Relaxed crystal structures

LaGaN2 (Cmcm), relaxed in r2SCAN:
{"group": "Cmcm", "cell": {"a": 3.368, "b": 11.465, "c": 5.817}, "sites": [["La", "4c", 0, 0.3749, 0.25], ["Ga", "4c", 0, 0.1099, 0.25], ["N", "4a", 0, 0, 0], ["N", "4c", 0, 0.7036, 0.25]]}

CaGaTiN3 (Cc), relaxed in r2SCAN:
{"group": "Cc", "cell": {"a": 10.365, "b": 5.958, "c": 5.241, "beta": 89.9}, "sites": [["Ca", "4a", 0, 0.3177, 0], ["Ga", "4a", 0.1693, 0.84, 0.0287], ["Ti", "4a", 0.8261, 0.8364, 0.0244], ["N", "4a", 0.1978, 0.8619, 0.3941], ["N", "4a", 0.801, 0.8631, 0.3881], ["N", "4a", 0.9957, 0.2754, 0.4758]]}

LiGaNbN3 (P21), relaxed in r2SCAN:
{"group": "P2_1", "cell": {"a": 6.571, "b": 5.183, "c": 8.756, "beta": 100.45}, "sites": [["Ga", "2a", 0.9781, 0.0004, 0.8911], ["Ga", "2a", 0.4726, 0, 0.8933], ["Nb", "2a", 0.3039, -0.002, 0.2186], ["Li", "2a", 0.8031, -0.0057, 0.2162], ["Li", "2a", 0.3616, 0.4887, 0.4403], ["Nb", "2a", 0.8562, 0.4953, 0.4425], ["N", "2a", 0.9584, 0.3756, 0.8966], ["N", "2a", 0.4874, 0.3747, 0.8944], ["N", "2a", 0.2985, 0.3721, 0.2023], ["N", "2a", 0.7998, 0.4054, 0.221], ["N", "2a", 0.3498, 0.8948, 0.4371], ["N", "2a", 0.8784, 0.8695, 0.4553]]}

YGa2N3 (Cmc21), relaxed in r2SCAN:
{"group": "Cmc2_1", "cell": {"a": 10.278, "b": 5.879, "c": 5.242}, "sites": [["Y", "4a", 0, 0.3103, 0], ["Ga", "8b", 0.1739, 0.8337, 0.0206], ["N", "8b", 0.1891, 0.8589, 0.3893], ["N", "4a", 0, 0.3028, 0.452]]}

La2GaN3 (Cmc21), relaxed in r2SCAN:
{"group": "Cmc2_1", "cell": {"a": 11.879, "b": 5.759, "c": 5.809}, "sites": [["La", "8b", 0.1507, 0.2468, 0.02], ["Ga", "4a", 0, 0.2099, 0.4979], ["N", "8b", 0.1529, 0.3356, 0.4528], ["N", "4a", 0, 0.0549, 0.787]]}

Sc2GaN3 (Cmc21), relaxed in r2SCAN:
{"group": "Cmc2_1", "cell": {"a": 10.731, "b": 6.184, "c": 4.574}, "sites": [["Sc", "8b", 0.1623, 0.326, 0.02], ["Ga", "4a", 0, 0.1649, 0.546], ["N", "8b", 0.1596, 0.3285, 0.5082], ["N", "4a", 0, 0.1443, 0.9865]]}

LaScGaN3 (Cc), relaxed in r2SCAN:
{"group": "Cc", "cell": {"a": 10.93, "b": 6.098, "c": 5.482, "beta": 89.96}, "sites": [["La", "4a", 0, 0.2985, 0], ["Ga", "4a", 0.1685, 0.8335, 0.0144], ["Sc", "4a", 0.8184, 0.8251, 0.0132], ["N", "4a", 0.1837, 0.8763, 0.3656], ["N", "4a", 0.8009, 0.8521, 0.3917], ["N", "4a", -0.0002, 0.2924, 0.4689]]}

ZnGaTiN3 (P21), relaxed in r2SCAN:
{"group": "P2_1", "cell": {"a": 6.44, "b": 5.199, "c": 8.594, "beta": 100.87}, "sites": [["Ga", "2a", 0.9745, 0, 0.8904], ["Ga", "2a", 0.4724, 0.0001, 0.8919], ["Ti", "2a", 0.3062, -0.0026, 0.2213], ["Zn", "2a", 0.8074, 0.0005, 0.2222], ["Zn", "2a", 0.3592, 0.4936, 0.4394], ["Ti", "2a", 0.8591, 0.4948, 0.4443], ["N", "2a", 0.9612, 0.3755, 0.8925], ["N", "2a", 0.4812, 0.3755, 0.8906], ["N", "2a", 0.3026, 0.3678, 0.2098], ["N", "2a", 0.804, 0.3938, 0.2234], ["N", "2a", 0.3534, 0.8879, 0.4394], ["N", "2a", 0.8742, 0.8645, 0.4511]]}
